Relaxed surfaces of TiSnO4 (Cmmm)

Miller indices refer to the conventional cell with roughly a = 6.7 Å, b = 6.7 Å, c = 3.1 Å. A slab's termination, or an adsorbate's site, needn't be the most stable one. Unless it was free, the lattice is the bulk crystal's, which may come from another functional.

A (010) slab with H added as an adsorbate (1 H, 24 O, 6 Sn and 6 Ti atoms, net moment 0.7 μB), relaxed in r2SCAN with the first 22 atoms held:
37
Lattice="6.1428 0 0 0 6.6182 0 0 0 23.8289" pbc="T T F"
O 1.536 0 6.159
O 4.607 0 6.159
O 0 2.036 7.121
O 3.071 2.036 7.121
O 0 4.583 7.121
O 3.071 4.583 7.121
Ti 0 0 7.193
Ti 3.071 0 7.193
Sn 1.536 3.309 7.425
Sn 4.607 3.309 7.425
O 1.536 0 8.609
O 4.607 0 8.609
O 1.536 3.309 9.422
O 4.607 3.309 9.422
Sn 1.536 0 10.664
Sn 4.607 0 10.664
O 0 1.344 10.664
O 3.071 1.344 10.664
Ti 0 3.309 10.664
Ti 3.071 3.309 10.664
O 0 5.274 10.664
O 3.071 5.274 10.664
O 1.532 3.306 11.942
O 4.599 3.305 11.953
O 4.568 0.018 12.808
O 1.603 6.616 12.803
Sn 1.502 3.323 13.914
Sn 4.571 3.308 13.934
Ti 3.019 0.004 13.981
Ti 5.929 0.005 14.247
O 3.04 4.627 14.247
O 6.105 4.625 14.236
O 3.028 2.004 14.281
O 6.114 2.013 14.278
O 4.563 0.01 15.299
O 1.487 6.602 15.352
H 1.57 0.399 16.212

A (010) slab (24 O, 6 Sn and 6 Ti atoms), relaxed in r2SCAN with the first 22 atoms held:
36
Lattice="6.1428 0 0 0 6.6182 0 0 0 23.8289" pbc="T T F"
O 1.536 0 6.159
O 4.607 0 6.159
O 0 2.036 7.121
O 3.071 2.036 7.121
O 0 4.583 7.121
O 3.071 4.583 7.121
Ti 0 0 7.193
Ti 3.071 0 7.193
Sn 1.536 3.309 7.425
Sn 4.607 3.309 7.425
O 1.536 0 8.609
O 4.607 0 8.609
O 1.536 3.309 9.422
O 4.607 3.309 9.422
Sn 1.536 0 10.664
Sn 4.607 0 10.664
O 0 1.344 10.664
O 3.071 1.344 10.664
Ti 0 3.309 10.664
Ti 3.071 3.309 10.664
O 0 5.274 10.664
O 3.071 5.274 10.664
O 1.522 3.308 11.908
O 4.593 3.307 11.907
O 1.558 0.001 12.72
O 4.629 0.002 12.72
Sn 1.463 3.308 13.909
Sn 4.534 3.306 13.909
O 2.998 2.035 14.219
O 6.07 2.035 14.214
O 2.999 4.581 14.209
O 6.069 4.581 14.203
Ti 2.852 6.616 14.157
Ti 5.924 6.617 14.154
O 1.432 6.614 15.204
O 4.503 6.615 15.203

A (010) slab (24 O, 6 Sn and 6 Ti atoms), relaxed in HSE06+D4 with the first 22 atoms held:
36
Lattice="6.1428 0 0 0 6.6182 0 0 0 23.8289" pbc="T T F"
O 1.536 0 6.159
O 4.607 0 6.159
O 0 2.036 7.121
O 3.071 2.036 7.121
O 0 4.583 7.121
O 3.071 4.583 7.121
Ti 0 0 7.193
Ti 3.071 0 7.193
Sn 1.536 3.309 7.425
Sn 4.607 3.309 7.425
O 1.536 0 8.609
O 4.607 0 8.609
O 1.536 3.309 9.422
O 4.607 3.309 9.422
Sn 1.536 0 10.664
Sn 4.607 0 10.664
O 0 1.344 10.664
O 3.071 1.344 10.664
Ti 0 3.309 10.664
Ti 3.071 3.309 10.664
O 0 5.274 10.664
O 3.071 5.274 10.664
O 1.515 3.308 11.886
O 4.587 3.307 11.885
O 1.555 6.615 12.703
O 4.626 6.616 12.703
Sn 1.433 3.305 13.876
Sn 4.504 3.303 13.876
Ti 2.8 6.613 14.132
Ti 5.872 6.614 14.13
O 2.967 2.035 14.176
O 6.04 2.035 14.172
O 2.968 4.573 14.173
O 6.039 4.573 14.168
O 1.401 6.612 15.167
O 4.473 6.613 15.166

A (010) slab with H added as an adsorbate (1 H, 24 O, 6 Sn and 6 Ti atoms, net moment 1 μB), relaxed in HSE06+D4 with the first 22 atoms held:
37
Lattice="6.1428 0 0 0 6.6182 0 0 0 23.8289" pbc="T T F"
O 1.536 0 6.159
O 4.607 0 6.159
O 0 2.036 7.121
O 3.071 2.036 7.121
O 0 4.583 7.121
O 3.071 4.583 7.121
Ti 0 0 7.193
Ti 3.071 0 7.193
Sn 1.536 3.309 7.425
Sn 4.607 3.309 7.425
O 1.536 0 8.609
O 4.607 0 8.609
O 1.536 3.309 9.422
O 4.607 3.309 9.422
Sn 1.536 0 10.664
Sn 4.607 0 10.664
O 0 1.344 10.664
O 3.071 1.344 10.664
Ti 0 3.309 10.664
Ti 3.071 3.309 10.664
O 0 5.274 10.664
O 3.071 5.274 10.664
O 1.597 3.309 11.947
O 4.533 3.307 11.951
O 4.55 0.004 12.834
O 1.63 6.612 12.817
Sn 1.498 3.312 13.882
Sn 4.556 3.307 13.892
Ti 3.004 6.617 13.965
Ti 5.905 0 14.246
O 6.097 2.018 14.229
O 6.095 4.603 14.22
O 3.029 2.008 14.273
O 3.033 4.612 14.265
O 4.582 0.001 15.308
O 1.476 6.61 15.319
H 1.566 0.112 16.262
